Relaxed structures from a DFT study of HF adsorbed on α-cristobalite SiO2(101) with 4.9 Si-H per nm²

They can include metastable forms and reference structures, such as a clean host or a free molecule. Learned potentials proposed many of the starting structures, and made any amorphous part.

A slab (FH17O56Si32), relaxed in r2SCAN+rVV10 with the first 40 atoms held:
106
Lattice="12.8567 0 0 -2.0524 12.6918 0 0 0 25" pbc="T T F"
H 7.08 2.814 5
H 3.353 5.987 5
H -0.375 9.16 5
H 8.755 12.333 5
H 1.73 0.184 5.474
H 10.859 3.357 5.474
H 7.132 6.53 5.474
H 3.405 9.703 5.474
O 5.86 1.102 6.332
O 2.133 4.275 6.332
O 11.262 7.448 6.332
O 7.535 10.621 6.332
Si 6.589 2.542 6.355
Si 2.862 5.715 6.355
Si -0.866 8.888 6.355
Si 8.264 12.061 6.355
Si 2.254 0.294 6.843
O 9.267 0.518 6.773
Si 11.383 3.467 6.843
O 5.539 3.691 6.773
Si 7.656 6.64 6.843
O 1.812 6.864 6.773
Si 3.929 9.813 6.843
O 10.941 10.037 6.773
O 0 2.816 6.898
O 9.129 5.989 6.898
O 5.402 9.162 6.898
O 1.675 12.335 6.898
Si 5.232 0.017 7.345
O 2.383 1.84 7.29
Si 1.505 3.19 7.345
O 11.512 5.013 7.29
Si 10.634 6.363 7.345
O 7.785 8.186 7.29
Si 6.907 9.536 7.345
O 4.058 11.358 7.29
O 7.806 2.577 7.414
O 4.078 5.75 7.414
O 0.351 8.923 7.414
O 9.48 12.096 7.414
Si 9.104 1.719 7.846
Si 5.377 4.892 7.846
Si 1.647 8.065 7.842
Si 10.778 11.238 7.846
O 10.408 2.674 7.865
O 6.681 5.846 7.864
O 2.954 9.016 7.868
O -0.774 12.191 7.865
O 5.259 0.643 8.836
O 1.544 3.822 8.831
O 10.67 6.995 8.832
O 6.947 10.167 8.833
O 8.907 1.123 9.331
O 5.18 4.299 9.33
O 1.43 7.472 9.331
O 10.577 10.643 9.332
Si 4.725 0.35 10.331
O 0.278 2.079 10.316
Si 1.013 3.516 10.321
Si 10.164 6.714 10.336
O 5.711 8.419 10.33
Si 6.417 9.87 10.327
O 1.955 11.592 10.329
O 9.46 5.264 10.374
Si 9.535 1.257 10.814
O 3.667 1.483 10.778
O 7.301 3.791 10.839
Si 5.817 4.428 10.812
O -0.05 4.656 10.752
O 3.574 6.968 10.812
Si 2.1 7.608 10.79
O 9.109 7.847 10.783
Si -1.649 10.785 10.814
O 5.355 11.005 10.761
O 11.008 0.597 10.865
O -0.18 10.118 10.863
Si 12.51 0.984 11.333
O 9.683 2.803 11.263
Si 8.794 4.154 11.35
O 5.95 5.973 11.268
Si 5.068 7.325 11.34
O 2.199 9.141 11.276
Si 1.318 10.502 11.342
O -1.499 12.333 11.253
O 5.95 0.387 11.386
O 2.231 3.57 11.378
O 11.421 6.787 11.359
O 7.638 9.923 11.386
O 8.562 0.473 11.833
Si 3.529 2.708 11.844
O 4.865 3.615 11.822
Si -0.187 5.867 11.816
O 1.193 6.746 11.842
Si 8.933 9.064 11.845
O 10.242 10.013 11.849
Si 5.197 12.219 11.83
H 12.527 1.507 12.707
H 8.787 4.65 12.734
H 5.057 7.854 12.709
H 1.333 11.018 12.718
H 2.399 5.96 12.955
H 3.323 2.199 13.201
H -0.39 5.368 13.179
H 8.731 8.551 13.203
H 5.004 11.7 13.188
F 3.076 5.619 13.504

A slab (FH17O56Si32), relaxed in r2SCAN+rVV10 with the first 40 atoms held:
106
Lattice="12.8567 0 0 -2.0524 12.6918 0 0 0 25" pbc="T T F"
H 7.08 2.814 5
H 3.353 5.987 5
H -0.375 9.16 5
H 8.755 12.333 5
H 1.73 0.184 5.474
H 10.859 3.357 5.474
H 7.132 6.53 5.474
H 3.405 9.703 5.474
O 5.86 1.102 6.332
O 2.133 4.275 6.332
O 11.262 7.448 6.332
O 7.535 10.621 6.332
Si 6.589 2.542 6.355
Si 2.862 5.715 6.355
Si -0.866 8.888 6.355
Si 8.264 12.061 6.355
Si 2.254 0.294 6.843
O 9.267 0.518 6.773
Si 11.383 3.467 6.843
O 5.539 3.691 6.773
Si 7.656 6.64 6.843
O 1.812 6.864 6.773
Si 3.929 9.813 6.843
O 10.941 10.037 6.773
O 0 2.816 6.898
O 9.129 5.989 6.898
O 5.402 9.162 6.898
O 1.675 12.335 6.898
Si 5.232 0.017 7.345
O 2.383 1.84 7.29
Si 1.505 3.19 7.345
O 11.512 5.013 7.29
Si 10.634 6.363 7.345
O 7.785 8.186 7.29
Si 6.907 9.536 7.345
O 4.058 11.358 7.29
O 7.806 2.577 7.414
O 4.078 5.75 7.414
O 0.351 8.923 7.414
O 9.48 12.096 7.414
Si 9.102 1.719 7.842
Si 5.376 4.892 7.846
Si 1.649 8.065 7.845
Si 10.779 11.238 7.846
O 10.408 2.67 7.868
O 6.68 5.845 7.865
O 2.953 9.02 7.865
O -0.774 12.192 7.864
O 5.268 0.649 8.832
O 1.545 3.821 8.833
O 10.661 6.989 8.836
O 6.947 10.168 8.831
O 8.884 1.125 9.331
O 5.175 4.296 9.332
O 1.453 7.469 9.33
O 10.582 10.645 9.33
Si 4.763 0.368 10.336
O 0.311 2.073 10.329
Si 1.016 3.524 10.327
O 9.41 5.246 10.329
Si 10.128 6.696 10.331
O 5.68 8.425 10.316
Si 6.416 9.862 10.321
O 2.007 11.61 10.375
O 11.03 0.623 10.811
Si 9.555 1.262 10.79
O 3.708 1.502 10.783
Si 5.806 4.439 10.813
O -0.046 4.659 10.761
Si 2.08 7.602 10.814
O 9.069 7.828 10.778
O -0.153 10.137 10.838
Si -1.637 10.773 10.811
O 5.353 11.002 10.753
O 7.275 3.772 10.862
O 3.553 6.942 10.864
Si 12.524 0.979 11.339
O 9.654 2.795 11.276
Si 8.774 4.155 11.341
O 5.956 5.987 11.252
Si 5.056 7.329 11.333
O 2.228 9.149 11.263
O -1.504 12.318 11.268
O 6.021 0.442 11.359
O 2.237 3.577 11.385
O 11.353 6.733 11.385
O 7.634 9.916 11.378
Si 1.34 10.5 11.35
O 8.65 0.4 11.843
Si 3.532 2.719 11.845
O 4.841 3.667 11.849
Si -0.205 5.872 11.83
O 1.108 6.818 11.833
Si 8.931 9.054 11.844
O 10.268 9.96 11.821
Si 5.216 12.213 11.816
H 12.511 1.508 12.709
H 8.788 4.672 12.717
H 5.073 7.852 12.707
H 1.331 10.995 12.735
H 7.806 12.304 12.952
H 3.33 2.205 13.203
H -0.398 5.354 13.188
H 8.726 8.546 13.201
H 5.013 11.715 13.18
F 8.485 11.962 13.497
